Relaxed surfaces of HfIrBiSc3Sb3Pt3 (R3m)

Miller indices refer to the conventional cell with roughly a = 9.0 Å, c = 11.0 Å. A slab's termination, or an adsorbate's site, needn't be the most stable one. Unless it was free, the lattice is the bulk crystal's, which may come from another functional.

A (10-11) slab (2 Bi, 2 Hf, 2 Ir, 6 Pt, 6 Sb and 6 Sc atoms), relaxed in PBEsol with the first 10 atoms held:
24
Lattice="6.3358 0 0 -0.0093 6.3358 0 0 0 27.6716" pbc="T T F"
Bi 3.118 3.122 12.192
Sc 6.306 3.13 12.201
Sc 3.121 6.31 12.201
Sb 6.317 6.326 12.196
Pt 4.761 1.514 13.836
Pt 1.507 4.763 13.836
Sc 3.121 3.126 15.381
Sb 6.317 3.122 15.396
Sb 3.112 6.322 15.396
Hf 6.298 6.307 15.382
Pt 1.511 4.777 7.904
Sb 3.244 0.112 8.964
Sb 6.201 3.028 8.953
Hf 6.281 0.053 9.111
Sc 3.139 3.108 9.111
Ir 1.496 1.506 10.604
Pt 4.762 4.771 10.615
Ir 1.502 1.505 16.876
Pt 4.736 4.745 16.89
Sc 3.13 0.001 18.446
Sc 6.277 3.088 18.443
Sb 0.118 6.158 18.597
Bi 2.979 3.258 18.689
Pt 4.778 1.473 19.712

A (11-20) slab (3 Bi, 3 Hf, 3 Ir, 9 Pt, 9 Sb and 9 Sc atoms), relaxed in PBEsol:
36
Lattice="6.3358 0 0 -0.0185 8.9536 0 0 0 28.4332" pbc="T T F"
Sb 0.304 2.318 7.357
Pt 4.91 0.362 7.702
Sc 3.232 2.281 7.79
Bi 3.182 4.553 9.61
Sc 6.312 4.336 9.708
Sb 3.108 8.836 9.661
Hf 0.015 0.051 9.774
Ir 1.575 2.148 9.829
Pt 1.448 6.731 9.908
Pt 4.728 8.92 11.918
Sc 3.131 2.192 11.959
Sb 6.314 2.206 11.978
Pt 4.732 4.424 12.027
Sc 3.064 6.652 11.975
Sb 6.216 6.664 12.011
Pt 1.497 2.251 14.217
Hf 6.268 4.427 14.217
Sb 3.087 4.456 14.217
Ir 1.431 6.585 14.217
Bi 3.071 8.876 14.217
Sc 6.264 8.899 14.217
Pt 4.732 4.424 16.407
Sb 6.216 6.664 16.422
Sc 3.131 2.192 16.474
Sb 6.314 2.206 16.456
Sc 3.064 6.652 16.458
Pt 4.728 8.92 16.516
Pt 1.448 6.731 18.525
Ir 1.575 2.148 18.604
Hf 0.015 0.051 18.659
Sc 6.312 4.336 18.726
Bi 3.182 4.553 18.824
Sb 3.108 8.836 18.772
Sc 3.232 2.281 20.643
Pt 4.91 0.362 20.731
Sb 0.304 2.318 21.076

A (10-11) slab (2 Bi, 2 Hf, 2 Ir, 6 Pt, 6 Sb and 6 Sc atoms), relaxed in PBEsol with the first 12 atoms held:
24
Lattice="6.3358 0 0 -0.0093 6.3358 0 0 0 26.0365" pbc="T T F"
Ir 1.5 1.502 10.57
Pt 4.761 4.768 10.587
Bi 3.118 3.122 12.192
Sc 6.306 3.13 12.201
Sc 3.121 6.31 12.201
Sb 6.317 6.326 12.196
Pt 4.761 1.514 13.836
Pt 1.507 4.763 13.836
Sc 3.121 3.126 15.381
Sb 6.317 3.122 15.396
Sb 3.112 6.322 15.396
Hf 6.298 6.307 15.382
Pt 4.756 1.528 7.717
Pt 1.521 4.758 7.717
Sb 6.325 3.126 8.994
Sb 3.117 6.329 8.994
Sc 3.127 3.131 9.068
Hf 6.312 6.321 9.068
Ir 1.504 1.506 16.873
Pt 4.739 4.746 16.889
Sc 6.31 3.099 18.436
Sc 3.09 6.314 18.436
Sb 6.3 6.309 18.605
Bi 3.118 3.122 18.675

A (01-12) slab (3 Bi, 3 Hf, 3 Ir, 9 Pt, 9 Sb and 9 Sc atoms), relaxed in PBEsol with the first 12 atoms held:
36
Lattice="6.3358 0 0 0 8.9667 0 0 0 26.2762" pbc="T T F"
Sb 3.131 0 12.028
Hf 6.316 0 12.008
Pt 4.77 2.184 12.004
Bi 3.127 4.483 11.977
Sc 6.315 4.483 11.989
Pt 4.77 6.782 12.004
Ir 1.5 0 14.161
Sc 3.131 2.233 14.236
Sb 6.326 2.219 14.244
Sc 3.131 6.734 14.236
Sb 6.326 6.748 14.244
Pt 1.517 4.483 14.299
Bi 3.04 0 7.264
Sb 3.039 4.483 7.371
Sc 6.222 0 7.648
Hf 6.315 4.483 7.621
Pt 4.753 2.311 7.703
Pt 4.753 6.656 7.703
Sc 3.14 2.247 9.726
Ir 1.453 4.483 9.703
Sc 3.14 6.72 9.726
Pt 1.526 0 9.807
Sb 0.031 2.252 9.792
Sb 0.031 6.715 9.792
Bi 3.143 0 16.449
Sc 6.306 0 16.49
Pt 4.735 2.302 16.467
Sb 3.148 4.483 16.478
Hf 6.322 4.483 16.527
Pt 4.735 6.665 16.467
Ir 1.499 4.483 18.498
Pt 1.396 0 18.573
Sc 3.008 2.267 18.621
Sc 3.008 6.699 18.621
Sb 6.166 2.28 18.912
Sb 6.166 6.687 18.912

A (02-21) slab (3 Bi, 3 Hf, 3 Ir, 9 Pt, 9 Sb and 9 Sc atoms), relaxed in PBEsol with the first 12 atoms held:
36
Lattice="8.9537 0 0 -4.4637 7.7616 0 0 0 24.191" pbc="T T F"
Sc 2.22 1.315 11.174
Sc 6.697 1.305 11.16
Hf -0.001 5.18 11.174
Sc 4.457 5.181 11.174
Pt -2.189 3.922 12.064
Ir 2.149 3.936 12.055
Pt -0.002 7.704 12.064
Pt 8.939 0.009 12.158
Sb 0.013 2.609 12.994
Bi 4.438 2.612 12.992
Sb -2.242 6.476 13.031
Sb 2.235 6.45 12.994
Sc -0.022 2.609 7.634
Hf 4.486 2.584 7.61
Sc -2.223 6.465 7.619
Sc 2.217 6.48 7.634
Pt 2.292 1.334 8.352
Pt 4.476 5.109 8.352
Ir 6.614 1.353 8.469
Pt 0.003 5.178 8.456
Sb 4.471 0.008 9.326
Bi 8.928 0.015 9.304
Sb 6.712 3.882 9.326
Sb 2.242 3.883 9.364
Hf 8.933 0.012 14.852
Sc -2.235 3.902 14.865
Sc 2.208 3.902 14.868
Sc -0.007 7.754 14.865
Pt -0.013 2.542 15.699
Ir -2.323 6.523 15.692
Pt 2.28 6.505 15.699
Pt 4.461 2.599 15.801
Sb 2.239 1.28 16.501
Sb 6.689 1.31 16.533
Sb 4.496 5.183 16.501
Bi -0.044 5.205 16.666

A (0001) slab (3 Bi, 3 Hf, 3 Ir, 9 Pt, 9 Sb and 9 Sc atoms), relaxed in PBEsol with the first 12 atoms held:
36
Lattice="8.9667 0 0 4.4834 7.7654 0 0 0 24.1693" pbc="T T F"
Sb 2.264 1.307 11.197
Sb 6.702 1.307 11.197
Sb 4.483 5.151 11.197
Bi 8.967 5.177 11.153
Ir 4.483 2.588 11.999
Pt 8.967 2.522 12.122
Pt 6.668 6.504 12.122
Pt 11.266 6.504 12.122
Hf 0 0 13.017
Sc 4.483 0.01 13
Sc 2.25 3.878 13
Sc 6.717 3.878 13
Bi 0 0 7.498
Sb 6.767 3.907 7.694
Sb 11.167 3.907 7.694
Sb 8.967 7.717 7.694
Ir 8.967 5.177 8.391
Pt 2.291 1.323 8.495
Pt 6.676 1.323 8.495
Pt 4.483 5.12 8.495
Hf 4.483 2.588 9.335
Sc 8.967 2.571 9.319
Sc 6.71 6.48 9.319
Sc 11.224 6.48 9.319
Bi 4.483 2.588 14.825
Sb 8.967 2.577 14.861
Sb 6.715 6.477 14.861
Sb 11.219 6.477 14.861
Ir 0 0 15.62
Pt 6.785 3.918 15.828
Pt 11.148 3.918 15.828
Pt 8.967 7.696 15.828
Sc 2.219 1.281 16.542
Sc 6.748 1.281 16.542
Sc 4.483 5.203 16.542
Hf 8.967 5.177 16.557

A (21-31) slab (4 Bi, 4 Hf, 4 Ir, 12 Pt, 12 Sb and 12 Sc atoms), relaxed in PBEsol with the first 19 atoms held:
48
Lattice="6.3358 0 0 -0.0278 14.159 0 0 0 27.021" pbc="T T F"
Ir 1.5 7.695 11.709
Pt 4.779 0.674 11.789
Sc 3.14 2.807 12.449
Bi 3.118 9.87 12.435
Sc 6.306 9.881 12.439
Sb 0 2.81 12.465
Pt 4.77 4.957 13.098
Pt 1.507 12.073 13.17
Sb -0.01 7.071 13.84
Sb 3.14 0.006 13.869
Sc 3.131 7.059 13.851
Hf 6.298 14.145 13.862
Ir 1.509 2.029 14.544
Pt 4.761 9.167 14.624
Bi 3.127 4.204 15.27
Sc 6.315 4.215 15.274
Sb -0.019 11.303 15.301
Sc 3.121 11.3 15.284
Pt 4.752 13.45 15.933
Pt 1.886 9.653 7.799
Sb 3.494 11.715 7.964
Hf 0.134 11.394 8.361
Ir 1.592 13.386 9.118
Pt 4.791 6.487 9.172
Bi 3.305 1.52 9.344
Sb 0.133 8.476 9.462
Sc 0.091 1.339 9.687
Sc 3.23 8.51 9.709
Pt 4.859 10.637 10.294
Pt 1.544 3.479 10.478
Sb 3.09 5.598 10.96
Hf -0.005 5.662 11.046
Sc 3.141 12.742 10.999
Sb -0.023 12.768 11.067
Pt 1.557 6.412 15.999
Sc 3.134 1.354 16.672
Hf 0.004 8.487 16.715
Sb 3.117 8.5 16.673
Sb 0.043 1.381 16.815
Pt 4.842 3.583 17.282
Ir 1.569 10.555 17.296
Sc 3.245 5.69 18.023
Sc 6.271 12.606 18.048
Bi 3.094 12.852 18.224
Sb 0.109 5.595 18.292
Pt 4.784 7.829 18.628
Sc 3.331 10.089 19.248
Sb 0.072 9.954 19.543

A (11-23) slab (4 Bi, 4 Hf, 4 Ir, 12 Pt, 12 Sb and 12 Sc atoms), relaxed in PBEsol with the first 19 atoms held:
48
Lattice="6.3358 0 0 0.0093 14.1756 0 0 0 27.0113" pbc="T T F"
Pt 4.761 2.087 11.712
Pt 1.517 9.211 11.784
Bi 3.118 4.276 12.412
Sc 6.306 4.273 12.423
Sc 3.131 11.366 12.434
Sb 6.326 11.377 12.446
Ir 1.5 13.508 13.068
Pt 4.761 6.449 13.164
Sc 3.121 1.428 13.844
Sb 6.317 1.412 13.848
Sb 3.122 8.514 13.876
Hf 6.307 8.521 13.857
Pt 4.761 10.595 14.543
Pt 1.507 3.543 14.616
Bi 3.118 12.784 15.244
Sc 3.121 5.698 15.266
Sb 6.317 5.709 15.278
Sc 6.306 12.781 15.255
Ir 1.491 7.841 15.9
Pt 4.473 3.988 7.772
Sb 2.816 5.997 8.006
Hf 6.223 5.729 8.348
Pt 4.681 7.78 9.075
Pt 1.523 0.855 9.178
Bi 3.005 10.071 9.35
Sb 6.21 2.86 9.454
Sc 3.041 2.929 9.674
Sc 6.239 9.908 9.692
Ir 1.392 5.021 10.281
Pt 4.775 12.014 10.466
Hf 6.315 0.011 11.048
Sc 3.092 7.113 11.009
Sb 3.183 14.105 10.982
Sb 6.316 7.12 11.061
Pt 4.718 0.786 15.979
Hf 6.292 2.845 16.717
Sb 3.133 2.854 16.662
Sc 3.091 9.891 16.668
Sb 6.254 9.89 16.819
Pt 4.697 4.958 17.295
Pt 1.4 12.131 17.268
Sc 2.991 0.095 18.015
Sc 0.025 7.01 18.033
Bi 3.142 7.236 18.195
Sb 6.166 0.002 18.287
Ir 1.486 2.229 18.571
Sc 2.863 4.44 19.243
Sb 6.182 4.301 19.553

A (01-11) slab (5 Bi, 5 Hf, 5 Ir, 15 Pt, 15 Sb and 15 Sc atoms), relaxed in PBEsol with the first 20 atoms held:
60
Lattice="8.9667 0 0 -4.4834 13.4305 0 0 0 25.5701" pbc="T T F"
Ir 0 11.09 11.153
Pt 4.483 11.152 11.278
Hf 0 2.966 11.741
Sc 4.483 2.958 11.724
Sb -2.219 9.694 11.734
Sb 2.219 9.694 11.734
Pt 2.184 1.507 12.253
Pt 6.782 1.507 12.253
Sc 2.233 6.678 12.792
Sc 6.734 6.678 12.792
Bi 0 13.379 12.775
Sb 4.483 13.4 12.822
Ir 0 5.116 13.265
Pt 4.483 5.178 13.39
Sb 2.219 3.721 13.846
Sb 6.748 3.721 13.846
Sc 0 10.415 13.836
Hf 4.483 10.423 13.853
Pt -2.299 8.964 14.365
Pt 2.299 8.964 14.365
Hf 4.483 1.447 7.693
Sc 0 1.39 7.811
Pt 2.319 0.049 8.235
Pt 6.648 0.049 8.235
Bi 4.483 11.758 8.345
Sb 0 11.779 8.46
Sc 2.231 5.189 8.666
Sc 6.736 5.189 8.666
Ir 4.483 3.595 9.1
Pt 0 3.723 9.128
Hf 0 9.004 9.607
Sc 4.483 8.965 9.635
Sb 2.248 2.287 9.654
Sb 6.719 2.287 9.654
Pt -2.175 7.525 10.095
Pt 2.175 7.525 10.095
Bi 4.483 5.969 10.628
Sb 0 5.982 10.692
Sc -2.238 12.632 10.688
Sc 2.238 12.632 10.688
Bi 0 7.431 14.824
Sb 4.483 7.443 14.867
Sc 2.238 0.657 14.959
Sc 6.729 0.657 14.959
Ir 4.483 12.593 15.359
Pt 0 12.605 15.495
Sc 0 4.431 15.977
Hf 4.483 4.465 15.985
Sb -2.271 11.15 16.062
Sb 2.271 11.15 16.062
Pt 2.294 3.003 16.456
Pt 6.673 3.003 16.456
Sb 4.483 1.478 16.893
Sc -2.28 8.195 16.94
Sc 2.28 8.195 16.94
Bi 0 1.427 16.988
Ir 4.483 6.61 17.343
Pt 0 6.624 17.424
Sb 2.258 5.328 18.022
Sb 6.708 5.328 18.022

A (13-41) slab (5 Bi, 5 Hf, 5 Ir, 15 Pt, 15 Sb and 15 Sc atoms), relaxed in PBEsol with the first 20 atoms held:
60
Lattice="8.9537 0 0 -4.4506 13.4414 0 0 0 25.5933" pbc="T T F"
Pt 4.488 9.656 11.157
Pt 0.011 9.694 11.265
Sc -0.02 1.498 11.727
Hf 4.476 1.496 11.727
Sb -2.229 8.196 11.71
Sb 2.248 8.211 11.753
Pt 2.287 0.044 12.241
Ir 6.626 0.06 12.235
Sc 2.233 5.246 12.787
Sc 6.71 5.24 12.771
Sb 0.039 11.968 12.778
Bi 4.464 11.972 12.776
Pt 4.475 3.683 13.271
Pt -0.002 3.721 13.379
Sb 6.712 2.223 13.824
Hf 0.012 8.965 13.84
Sc 4.47 8.966 13.84
Sb 2.235 2.238 13.867
Ir 2.162 7.528 14.349
Pt -2.176 7.512 14.354
Hf 4.524 13.322 7.726
Sc -0.009 13.305 7.817
Pt 2.338 11.943 8.232
Bi -0.018 10.264 8.331
Ir -2.316 12.017 8.28
Sb 4.535 10.249 8.381
Sc 2.253 3.716 8.65
Sc 6.692 3.727 8.66
Pt -0.004 2.185 8.999
Pt 4.48 2.233 9.114
Sb 2.231 0.796 9.646
Sc -0.009 7.485 9.633
Hf 4.493 7.498 9.614
Sb 6.717 0.768 9.661
Pt 2.309 6.053 10.086
Ir 6.621 6.028 10.18
Bi -0.014 4.521 10.622
Sb 4.484 4.514 10.634
Sc -2.221 11.203 10.668
Sc 2.233 11.195 10.687
Sb 0.027 6.027 14.825
Bi 4.449 6.03 14.819
Sc -2.212 12.646 14.939
Sc 2.23 12.653 14.949
Pt 0.01 11.148 15.367
Pt 4.489 11.178 15.471
Hf -0.006 3.003 15.977
Sc 4.474 2.984 15.97
Sb 2.261 9.674 16.044
Sb -2.24 9.68 16.081
Ir 2.15 1.558 16.43
Pt 6.76 1.546 16.452
Sb 0.023 0.041 16.847
Sc -2.236 6.756 16.926
Sc 2.221 6.787 16.907
Bi 4.43 0.04 17.001
Pt -0.012 5.225 17.337
Pt 4.483 5.168 17.402
Sb 2.23 3.826 17.947
Sb 6.722 3.846 18.042
